Relaxed crystal structures

Ho2OsGe2 (C2/m), relaxed in r2SCAN:
{"group": "C2/m", "cell": {"a": 10.701, "b": 4.276, "c": 10.041, "beta": 118.08}, "sites": [["Ho", "4i", 0.003, 0, 0.1742], ["Ho", "4i", 0.1831, 0, 0.6157], ["Os", "4i", 0.2693, 0, 0.1314], ["Ge", "4i", 0.3575, 0, 0.9389], ["Ge", "4i", 0.4875, 0, 0.6246]]}

Ho3Os4Ge13 (Pm-3n), relaxed in r2SCAN:
{"group": "Pm-3n", "cell": {"a": 9.012}, "sites": [["Ho", "6d", 0.25, 0.5, 0], ["Os", "8e", 0.25, 0.25, 0.25], ["Ge", "2a", 0, 0, 0], ["Ge", "24k", 0, 0.2958, 0.1438]]}

Ho3Os (Pnma), relaxed in r2SCAN:
{"group": "Pnma", "cell": {"a": 7.343, "b": 8.974, "c": 6.279}, "sites": [["Ho", "4c", 0.0416, 0.25, 0.8718], ["Ho", "8d", 0.1733, 0.0632, 0.3309], ["Os", "4c", 0.8835, 0.25, 0.4644]]}

Ho4OsCd3 (Im-3m), relaxed in r2SCAN:
{"group": "Im-3m", "cell": {"a": 7.191}, "sites": [["Ho", "8c", 0.25, 0.25, 0.25], ["Os", "2a", 0, 0, 0], ["Cd", "6b", 0, 0.5, 0.5]]}

Ho4OsZn3 (Im-3m), relaxed in r2SCAN:
{"group": "Im-3m", "cell": {"a": 6.942}, "sites": [["Ho", "8c", 0.25, 0.25, 0.25], ["Os", "2a", 0, 0, 0], ["Zn", "6b", 0, 0.5, 0.5]]}

Ho2OsGa6 (Fm-3m), relaxed in r2SCAN:
{"group": "Fm-3m", "cell": {"a": 8.689}, "sites": [["Ho", "8c", 0.25, 0.25, 0.25], ["Os", "4a", 0, 0, 0], ["Ga", "24e", 0.285, 0, 0]]}

Ho4OsAg3 (Im-3m), relaxed in r2SCAN:
{"group": "Im-3m", "cell": {"a": 7.041}, "sites": [["Ho", "8c", 0.25, 0.25, 0.25], ["Os", "2a", 0, 0, 0], ["Ag", "6b", 0, 0.5, 0.5]]}

HoOsGa3 (Pm-3m), relaxed in r2SCAN:
{"group": "Pm-3m", "cell": {"a": 6.367}, "sites": [["Ho", "3c", 0, 0.5, 0.5], ["Os", "3d", 0.5, 0, 0], ["Ga", "8g", 0.2097, 0.2097, 0.2097], ["Ga", "1b", 0.5, 0.5, 0.5]]}

Ho4OsZn3 (P4/mmm), relaxed in r2SCAN:
{"group": "P4/mmm", "cell": {"a": 3.461, "c": 14.201}, "sites": [["Os", "1a", 0, 0, 0], ["Ho", "2h", 0.5, 0.5, 0.1135], ["Zn", "2g", 0, 0, 0.2478], ["Ho", "2h", 0.5, 0.5, 0.3728], ["Zn", "1b", 0, 0, 0.5]]}

Ho4OsZn3 (P4/mmm), relaxed in r2SCAN:
{"group": "P4/mmm", "cell": {"a": 7.004, "c": 3.464}, "sites": [["Os", "1a", 0, 0, 0], ["Zn", "1c", 0.5, 0.5, 0], ["Zn", "2f", 0, 0.5, 0], ["Ho", "4k", 0.2393, 0.2393, 0.5]]}

Ho4OsZn3 (Cmmm), relaxed in r2SCAN:
{"group": "Cmmm", "cell": {"a": 7.028, "b": 14.005, "c": 3.457}, "sites": [["Os", "2a", 0, 0, 0], ["Zn", "2b", 0.5, 0, 0], ["Zn", "4i", 0, 0.2539, 0], ["Ho", "8q", 0.2374, 0.12, 0.5]]}

Ho4OsCu3 (Im-3m), relaxed in r2SCAN:
{"group": "Im-3m", "cell": {"a": 6.815}, "sites": [["Ho", "8c", 0.25, 0.25, 0.25], ["Os", "2a", 0, 0, 0], ["Cu", "6b", 0, 0.5, 0.5]]}

Ho4OsCu3 (Cmmm), relaxed in r2SCAN:
{"group": "Cmmm", "cell": {"a": 6.852, "b": 13.706, "c": 3.407}, "sites": [["Os", "2a", 0, 0, 0], ["Cu", "2b", 0.5, 0, 0], ["Cu", "4i", 0, 0.2468, 0], ["Ho", "8q", 0.2445, 0.122, 0.5]]}

Ho4OsCu3 (Pm), relaxed in r2SCAN:
{"group": "Pm", "cell": {"a": 7.045, "b": 4.316, "c": 5.494, "beta": 90.21}, "sites": [["Ho", "1a", 0.18, 0, 0.135], ["Ho", "1a", 0.684, 0, 0.3727], ["Ho", "1b", 0.8304, 0.5, 0.8619], ["Ho", "1b", 0.3091, 0.5, 0.6416], ["Os", "1a", 0.0366, 0, 0.6391], ["Cu", "1a", 0.5361, 0, 0.8807], ["Cu", "1b", 0.9603, 0.5, 0.3713], ["Cu", "1b", 0.4758, 0.5, 0.1224]]}

Ho4OsCu3 (Cm), relaxed in r2SCAN:
{"group": "Cm", "cell": {"a": 7.603, "b": 8.437, "c": 5.548, "beta": 110.16}, "sites": [["Os", "2a", 0, 0, 0], ["Cu", "2a", 0.495, 0, 0.0023], ["Cu", "4b", 0.067, 0.2545, 0.2832], ["Ho", "2a", 0.8559, 0, 0.4348], ["Ho", "2a", 0.3487, 0, 0.4166], ["Ho", "4b", 0.2124, 0.2529, 0.8623]]}

Ho4OsCu3 (Pmn21), relaxed in r2SCAN:
{"group": "Pmn2_1", "cell": {"a": 8.553, "b": 5.5, "c": 7.079}, "sites": [["Os", "2a", 0, 0.3891, 0.036], ["Cu", "2a", 0, 0.6336, 0.5467], ["Cu", "4b", 0.2552, 0.1249, 0.9742], ["Ho", "2a", 0, 0.8864, 0.1841], ["Ho", "2a", 0, 0.1235, 0.693], ["Ho", "4b", 0.2555, 0.6104, 0.8257]]}
